Relaxed crystal structures

KAlO2 (Ima2), relaxed in r2SCAN+rVV10:
{"group": "Ima2", "cell": {"a": 5.569, "b": 7.674, "c": 5.326}, "sites": [["K", "4b", 0.25, 0.6339, 0.02], ["Al", "4b", 0.25, 0.1268, 0.0094], ["O", "4a", 0, 0, 0.9339], ["O", "4b", 0.25, 0.1811, 0.33]]}

K3LiI4 (R3m), relaxed in r2SCAN+rVV10:
{"group": "R3m", "cell": {"a": 9.813, "c": 12.059}, "sites": [["Li", "3a", 0, 0, 0.146], ["I", "3a", 0, 0, 0.5636], ["I", "9b", 0.8467, 0.1533, 0.2166], ["K", "9b", 0.1671, 0.8329, 0.3978]]}

K3AgCl4 (R3m), relaxed in r2SCAN:
{"group": "R3m", "cell": {"a": 8.882, "c": 10.714}, "sites": [["Ag", "3a", 0, 0, 0.124], ["Cl", "3a", 0, 0, 0.534], ["Cl", "9b", 0.8416, 0.1584, 0.1934], ["K", "9b", 0.1682, 0.8318, 0.3709]]}

K3AgBr4 (R3m), relaxed in r2SCAN+rVV10:
{"group": "R3m", "cell": {"a": 9.2, "c": 11.134}, "sites": [["Ag", "3a", 0, 0, 0.121], ["Br", "3a", 0, 0, 0.5195], ["Br", "9b", 0.8391, 0.1609, 0.1829], ["K", "9b", 0.1683, 0.8317, 0.3565]]}

K4AgCl5 (I4), relaxed in r2SCAN+rVV10:
{"group": "I4", "cell": {"a": 9.564, "c": 6.153}, "sites": [["K", "8c", 0.0947, 0.2981, 0], ["Ag", "2a", 0, 0, 0.5335], ["Cl", "2a", 0, 0, 0.9828], ["Cl", "8c", 0.0914, 0.2786, 0.499]]}

K2AgCl3 (Imm2), relaxed in r2SCAN+rVV10:
{"group": "Imm2", "cell": {"a": 4.187, "b": 12.543, "c": 6.09}, "sites": [["Ag", "2a", 0, 0, 0.033], ["Cl", "2a", 0, 0, 0.4884], ["K", "4d", 0, 0.3291, 0.001], ["Cl", "4d", 0, 0.3547, 0.4995]]}

K3Ag2Cl5 (Imm2), relaxed in r2SCAN+rVV10:
{"group": "Imm2", "cell": {"a": 4.109, "b": 20.845, "c": 6.107}, "sites": [["K", "2a", 0, 0, 0], ["K", "4d", 0, 0.3888, 0.0008], ["Ag", "4d", 0, 0.2004, 0.0195], ["Cl", "2a", 0, 0, 0.4998], ["Cl", "4d", 0, 0.3891, 0.4988], ["Cl", "4d", 0, 0.2172, 0.4685]]}

KAgCl2 (Pmn21), relaxed in r2SCAN+rVV10:
{"group": "Pmn2_1", "cell": {"a": 4.069, "b": 8.188, "c": 6.035}, "sites": [["K", "2a", 0, 0.6433, 0], ["Ag", "2a", 0, 0.1272, 0.0165], ["Cl", "2a", 0, 0.0859, 0.4781], ["Cl", "2a", 0, 0.6434, 0.4985]]}

KAgCl2 (Pmn21), relaxed in PBEsol:
{"group": "Pmn2_1", "cell": {"a": 4.015, "b": 7.746, "c": 6.444}, "sites": [["K", "2a", 0, 0.7022, 0], ["Ag", "2a", 0, 0.1808, -0.0125], ["Cl", "2a", 0, 0.0223, 0.339], ["Cl", "2a", 0, 0.5994, 0.4947]]}

KAgCl2 (Pmn21), relaxed in r2SCAN+rVV10:
{"group": "Pmn2_1", "cell": {"a": 4.076, "b": 7.756, "c": 6.322}, "sites": [["K", "2a", 0, 0.7036, 0], ["Ag", "2a", 0, 0.1855, 0.9799], ["Cl", "2a", 0, 0.0241, 0.3442], ["Cl", "2a", 0, 0.5927, 0.4972]]}

KAgCl2 (Pmn21), relaxed in r2SCAN:
{"group": "Pmn2_1", "cell": {"a": 4.089, "b": 8.247, "c": 6.182}, "sites": [["K", "2a", 0, 0.6458, 0], ["Ag", "2a", 0, 0.1287, 0.0228], ["Cl", "2a", 0, 0.0822, 0.4612], ["Cl", "2a", 0, 0.6422, 0.4974]]}

K3Ag2Cl5 (Imm2), relaxed in r2SCAN:
{"group": "Imm2", "cell": {"a": 4.138, "b": 21.003, "c": 6.214}, "sites": [["K", "2a", 0, 0, 0], ["K", "4d", 0, 0.3884, 0.0006], ["Ag", "4d", 0, 0.2005, 0.0244], ["Cl", "2a", 0, 0, 0.4998], ["Cl", "4d", 0, 0.3891, 0.498], ["Cl", "4d", 0, 0.218, 0.4587]]}

K3AgCl4 (Pmm2), relaxed in r2SCAN:
{"group": "Pmm2", "cell": {"a": 4.277, "b": 8.596, "c": 6.216}, "sites": [["Ag", "1a", 0, 0, 0.046], ["Cl", "1a", 0, 0, 0.4796], ["K", "2h", 0.5, 0.2425, 0.5082], ["Cl", "2h", 0.5, 0.2194, 1.0053], ["K", "1b", 0, 0.5, 0.0071], ["Cl", "1b", 0, 0.5, 0.5071]]}
